Relaxed structures from a DFT study of the gas-phase abstraction Ir(EtCp)(chd) + H → Ir(cyclo[C(CHCH3)CHCHCHCH])(chd) + H2; chd: 1,3-cyclohexadiene

They can include metastable forms and fragments. Learned potentials proposed many of the starting structures.

The reactants' complex (13 C, 18 H and 1 Ir atoms, doublet), relaxed in ωB97X-D3(BJ):
32
pbc="F F F"
Ir 0.492 0.563 -0.22
C -1.37 -1.719 2.218
H -1.598 -2.734 2.58
H -2.022 -1.019 2.764
H -1.632 -1.662 1.151
C 0.105 -1.387 2.43
H 0.737 -2.153 1.953
H 0.342 -1.421 3.508
C 0.518 -0.038 1.901
C 1.858 0.346 1.561
H 2.728 -0.308 1.602
C 1.852 1.719 1.169
H 2.716 2.301 0.85
C 0.506 2.191 1.251
H 0.168 3.201 1.024
C -0.325 1.116 1.732
H -1.387 1.177 1.956
C 0.985 -0.573 -1.926
H 1.948 -1.079 -2.029
C 0.802 0.8 -2.293
H 1.617 1.408 -2.695
C -0.505 1.308 -1.934
H -0.62 2.396 -2.011
C -1.755 0.514 -2.291
H -1.978 0.625 -3.368
H -2.611 0.943 -1.748
C -1.556 -0.961 -1.91
H -2.322 -1.283 -1.187
H -1.659 -1.623 -2.789
C -0.18 -1.143 -1.282
H -0.018 -2.119 -0.807
H 4.164 0.612 -1.162
